Relaxed crystal structures

SrNdFeO4 (I4mm), relaxed in r2SCAN+U:
{"group": "I4mm", "cell": {"a": 3.856, "c": 12.513}, "sites": [["Sr", "2a", 0, 0, 0], ["Nd", "2a", 0, 0, 0.2833], ["Fe", "2a", 0, 0, 0.638], ["O", "2a", 0, 0, 0.4715], ["O", "2a", 0, 0, 0.8106], ["O", "4b", 0, 0.5, 0.152]]}

Cu5Fe2Cr3O10 (C2/m), relaxed in r2SCAN+U:
{"group": "C2/m", "cell": {"a": 11.534, "b": 3.005, "c": 13.367, "beta": 106.46}, "sites": [["Cr", "2a", 0, 0, 0], ["Fe", "4i", 0.6002, 0, 0.2008], ["Cr", "4i", 0.2004, 0, 0.4014], ["Cu", "4i", 0.2979, 0, 0.095], ["Cu", "4i", 0.9025, 0, 0.3064], ["Cu", "2d", 0, 0.5, 0.5], ["O", "4i", 0.1497, 0, 0.1198], ["O", "4i", 0.7511, 0, 0.3248], ["O", "4i", 0.3494, 0, 0.5216], ["O", "4i", 0.9493, 0, 0.7181], ["O", "4i", 0.5504, 0, 0.9232]]}

Cu5Fe2Cr3O10 (C2/m), relaxed in HSE06:
{"group": "C2/m", "cell": {"a": 11.524, "b": 3.009, "c": 13.386, "beta": 106.38}, "sites": [["Cr", "2a", 0, 0, 0], ["Fe", "4i", 0.6002, 0, 0.2007], ["Cr", "4i", 0.2003, 0, 0.4013], ["Cu", "4i", 0.2988, 0, 0.0967], ["Cu", "4i", 0.9015, 0, 0.3047], ["Cu", "2d", 0, 0.5, 0.5], ["O", "4i", 0.1487, 0, 0.12], ["O", "4i", 0.7497, 0, 0.3246], ["O", "4i", 0.3484, 0, 0.5216], ["O", "4i", 0.9484, 0, 0.7185], ["O", "4i", 0.5493, 0, 0.9232]]}

FeCr3O6 (R-3), relaxed in r2SCAN+U:
{"group": "R-3", "cell": {"a": 5.008, "c": 27.172}, "sites": [["Cr", "6c", 0, 0, 0.0768], ["Cr", "6c", 0, 0, 0.174], ["Fe", "6c", 0, 0, 0.3201], ["Cr", "6c", 0, 0, 0.4235], ["O", "18f", 0.694, -0.0016, 0.1253], ["O", "18f", 0.3073, 0.0068, 0.3761]]}

Cu2FeVO4 (P21/m), relaxed in r2SCAN+U:
{"group": "P2_1/m", "cell": {"a": 10.564, "b": 3.013, "c": 5.94, "beta": 105.99}, "sites": [["Fe", "2e", 0.1242, 0.25, -0.0052], ["V", "2e", 0.6256, 0.25, 0.0028], ["Cu", "2e", 0.375, 0.25, 0.4984], ["Cu", "2e", 0.8734, 0.25, 0.5024], ["O", "2e", 0.3208, 0.25, 0.1763], ["O", "2e", 0.4285, 0.25, 0.8206], ["O", "2e", 0.821, 0.25, 0.1837], ["O", "2e", 0.9286, 0.25, 0.8206]]}

Cu2FeVO4 (C2/m), relaxed in r2SCAN+U:
{"group": "C2/m", "cell": {"a": 5.277, "b": 3.003, "c": 11.606, "beta": 99.44}, "sites": [["Fe", "2a", 0, 0, 0], ["V", "2d", 0, 0.5, 0.5], ["Cu", "4i", 0.7551, 0, 0.2497], ["O", "4i", 0.7004, 0, 0.09], ["O", "4i", 0.8061, 0, 0.4098]]}

Cu2FeVO4 (P21/m), relaxed in r2SCAN:
{"group": "P2_1/m", "cell": {"a": 10.406, "b": 2.968, "c": 5.995, "beta": 105.98}, "sites": [["Fe", "2e", 0.1256, 0.25, -0.0102], ["V", "2e", 0.6271, 0.25, 0.0027], ["Cu", "2e", 0.3781, 0.25, 0.5008], ["Cu", "2e", 0.8708, 0.25, 0.5079], ["O", "2e", 0.3263, 0.25, 0.1824], ["O", "2e", 0.4288, 0.25, 0.8198], ["O", "2e", 0.8183, 0.25, 0.1904], ["O", "2e", 0.9276, 0.25, 0.8237]]}

Cu2FeVO4 (P2/m), relaxed in r2SCAN+U:
{"group": "P2/m", "cell": {"a": 5.262, "b": 3.005, "c": 5.975, "beta": 106.51}, "sites": [["Fe", "1a", 0, 0, 0], ["V", "1e", 0.5, 0.5, 0], ["Cu", "1g", 0.5, 0, 0.5], ["Cu", "1f", 0, 0.5, 0.5], ["O", "2m", 0.3953, 0, 0.1803], ["O", "2n", 0.8912, 0.5, 0.1804]]}

Cu2FeVO4 (P-1), relaxed in r2SCAN+U:
{"group": "P-1", "cell": {"a": 5.237, "b": 5.992, "c": 6.074, "alpha": 88.67, "beta": 89.39, "gamma": 72.38}, "sites": [["Cu", "2i", 0.2467, 0.0035, 0.3722], ["Cu", "2i", 0.2515, 0.9975, 0.8786], ["Fe", "2i", 0.2553, 0.4952, 0.6254], ["V", "2i", 0.2478, 0.5026, 0.126], ["O", "2i", 0.1399, 0.3181, 0.8779], ["O", "2i", 0.1466, 0.3236, 0.3747], ["O", "2i", 0.3534, 0.6844, 0.3759], ["O", "2i", 0.3578, 0.6758, 0.8732]]}
